Relaxed structures: CsAgAu2Se2

Biaxial strain was applied to CsAgAu2Se2 in the (001) plane. Positive strain is tensile. Indices refer to the conventional cell of the ordered crystal (C2/m). The atoms and the rest of the lattice relaxed, so that the only stress is the imposed one.

CsAgAu2Se2 (C2/m), relaxed in HSE06 (VASP):
{"group": "C2/m", "cell": {"a": 10.31, "b": 6.562, "c": 6.2, "beta": 94.58}, "sites": [["Ag", "2d", 0, 0.5, 0.5], ["Au", "4f", 0.25, 0.25, 0.5], ["Cs", "2a", 0, 0, 0], ["Se", "4i", 0.1708, 0.5, 0.229]]}

CsAgAu2Se2 (C2/m), relaxed in PBEsol (VASP):
{"group": "C2/m", "cell": {"a": 10.045, "b": 6.246, "c": 5.876, "beta": 94.2}, "sites": [["Ag", "2d", 0, 0.5, 0.5], ["Au", "4f", 0.25, 0.25, 0.5], ["Cs", "2a", 0, 0, 0], ["Se", "4i", 0.167, 0.5, 0.2028]]}

CsAgAu2Se2 (C2/m), -1.6% biaxial strain in the (001) plane, relaxed in HSE06 (VASP):
{"group": "C2/m", "cell": {"a": 10.147, "b": 6.461, "c": 6.369, "beta": 94.89}, "sites": [["Ag", "2d", 0, 0.5, 0.5], ["Au", "4f", 0.25, 0.25, 0.5], ["Cs", "2a", 0, 0, 0], ["Se", "4i", 0.1701, 0.5, 0.2305]]}

CsAgAu2Se2 (C2/m), -1.6% biaxial strain in the (001) plane, relaxed in PBEsol (VASP):
{"group": "C2/m", "cell": {"a": 9.882, "b": 6.143, "c": 6.101, "beta": 94.43}, "sites": [["Ag", "2d", 0, 0.5, 0.5], ["Au", "4f", 0.25, 0.25, 0.5], ["Cs", "2a", 0, 0, 0], ["Se", "4i", 0.1665, 0.5, 0.208]]}

CsAgAu2Se2 (C2/m), -1.6% biaxial strain in the (001) plane, relaxed in r2SCAN (VASP):
{"group": "C2/m", "cell": {"a": 10.029, "b": 6.414, "c": 6.048, "beta": 95.39}, "sites": [["Ag", "2d", 0, 0.5, 0.5], ["Au", "4f", 0.25, 0.25, 0.5], ["Cs", "2a", 0, 0, 0], ["Se", "4i", 0.1685, 0.5, 0.2121]]}

CsAgAu2Se2 (C2/m), -0.8% biaxial strain in the (001) plane, relaxed in HSE06 (VASP):
{"group": "C2/m", "cell": {"a": 10.228, "b": 6.513, "c": 6.285, "beta": 94.74}, "sites": [["Ag", "2d", 0, 0.5, 0.5], ["Au", "4f", 0.25, 0.25, 0.5], ["Cs", "2a", 0, 0, 0], ["Se", "4i", 0.1705, 0.5, 0.2298]]}

CsAgAu2Se2 (C2/m), -0.8% biaxial strain in the (001) plane, relaxed in PBEsol (VASP):
{"group": "C2/m", "cell": {"a": 9.961, "b": 6.193, "c": 5.992, "beta": 94.34}, "sites": [["Ag", "2d", 0, 0.5, 0.5], ["Au", "4f", 0.25, 0.25, 0.5], ["Cs", "2a", 0, 0, 0], ["Se", "4i", 0.1667, 0.5, 0.2055]]}

CsAgAu2Se2 (C2/m), -0.8% biaxial strain in the (001) plane, relaxed in r2SCAN (VASP):
{"group": "C2/m", "cell": {"a": 10.109, "b": 6.466, "c": 5.946, "beta": 95.27}, "sites": [["Ag", "2d", 0, 0.5, 0.5], ["Au", "4f", 0.25, 0.25, 0.5], ["Cs", "2a", 0, 0, 0], ["Se", "4i", 0.1688, 0.5, 0.2102]]}

CsAgAu2Se2 (C2/m), +0.8% biaxial strain in the (001) plane, relaxed in HSE06 (VASP):
{"group": "C2/m", "cell": {"a": 10.394, "b": 6.618, "c": 6.109, "beta": 94.54}, "sites": [["Ag", "2d", 0, 0.5, 0.5], ["Au", "4f", 0.25, 0.25, 0.5], ["Cs", "2a", 0, 0, 0], ["Se", "4i", 0.1709, 0.5, 0.228]]}

CsAgAu2Se2 (C2/m), +0.8% biaxial strain in the (001) plane, relaxed in PBEsol (VASP):
{"group": "C2/m", "cell": {"a": 10.123, "b": 6.293, "c": 5.779, "beta": 94.07}, "sites": [["Ag", "2d", 0, 0.5, 0.5], ["Au", "4f", 0.25, 0.25, 0.5], ["Cs", "2a", 0, 0, 0], ["Se", "4i", 0.1673, 0.5, 0.2007]]}

CsAgAu2Se2 (C2/m), +0.8% biaxial strain in the (001) plane, relaxed in r2SCAN (VASP):
{"group": "C2/m", "cell": {"a": 10.272, "b": 6.57, "c": 5.747, "beta": 94.98}, "sites": [["Ag", "2d", 0, 0.5, 0.5], ["Au", "4f", 0.25, 0.25, 0.5], ["Cs", "2a", 0, 0, 0], ["Se", "4i", 0.1695, 0.5, 0.2065]]}

CsAgAu2Se2 (C2/m), +1.6% biaxial strain in the (001) plane, relaxed in HSE06 (VASP):
{"group": "C2/m", "cell": {"a": 10.476, "b": 6.671, "c": 6.022, "beta": 94.38}, "sites": [["Ag", "2d", 0, 0.5, 0.5], ["Au", "4f", 0.25, 0.25, 0.5], ["Cs", "2a", 0, 0, 0], ["Se", "4i", 0.1713, 0.5, 0.2272]]}

CsAgAu2Se2 (C2/m), +1.6% biaxial strain in the (001) plane, relaxed in PBEsol (VASP):
{"group": "C2/m", "cell": {"a": 10.203, "b": 6.343, "c": 5.675, "beta": 93.94}, "sites": [["Ag", "2d", 0, 0.5, 0.5], ["Au", "4f", 0.25, 0.25, 0.5], ["Cs", "2a", 0, 0, 0], ["Se", "4i", 0.1677, 0.5, 0.1982]]}

CsAgAu2Se2 (C2/m), +1.6% biaxial strain in the (001) plane, relaxed in r2SCAN (VASP):
{"group": "C2/m", "cell": {"a": 10.353, "b": 6.623, "c": 5.655, "beta": 94.84}, "sites": [["Ag", "2d", 0, 0.5, 0.5], ["Au", "4f", 0.25, 0.25, 0.5], ["Cs", "2a", 0, 0, 0], ["Se", "4i", 0.1699, 0.5, 0.2049]]}

CsAgAu2Se2 (C2/m), +1.6% biaxial strain in the (001) plane, other dimensions held, relaxed in HSE06 (VASP):
{"group": "C2/m", "cell": {"a": 10.476, "b": 6.671, "c": 6.197, "beta": 94.62}, "sites": [["Ag", "2d", 0, 0.5, 0.5], ["Au", "4f", 0.25, 0.25, 0.5], ["Cs", "2a", 0, 0, 0], ["Se", "4i", 0.1709, 0.5, 0.2344]]}

CsAgAu2Se2 (C2/m), +1.6% biaxial strain in the (001) plane, other dimensions held, relaxed in PBEsol (VASP):
{"group": "C2/m", "cell": {"a": 10.203, "b": 6.343, "c": 5.883, "beta": 94.26}, "sites": [["Ag", "2d", 0, 0.5, 0.5], ["Au", "4f", 0.25, 0.25, 0.5], ["Cs", "2a", 0, 0, 0], ["Se", "4i", 0.1671, 0.5, 0.2084]]}

CsAgAu2Se2 (C2/m), +1.6% biaxial strain in the (001) plane, other dimensions held, relaxed in r2SCAN (VASP):
{"group": "C2/m", "cell": {"a": 10.354, "b": 6.623, "c": 5.844, "beta": 95.16}, "sites": [["Ag", "2d", 0, 0.5, 0.5], ["Au", "4f", 0.25, 0.25, 0.5], ["Cs", "2a", 0, 0, 0], ["Se", "4i", 0.1693, 0.5, 0.2139]]}
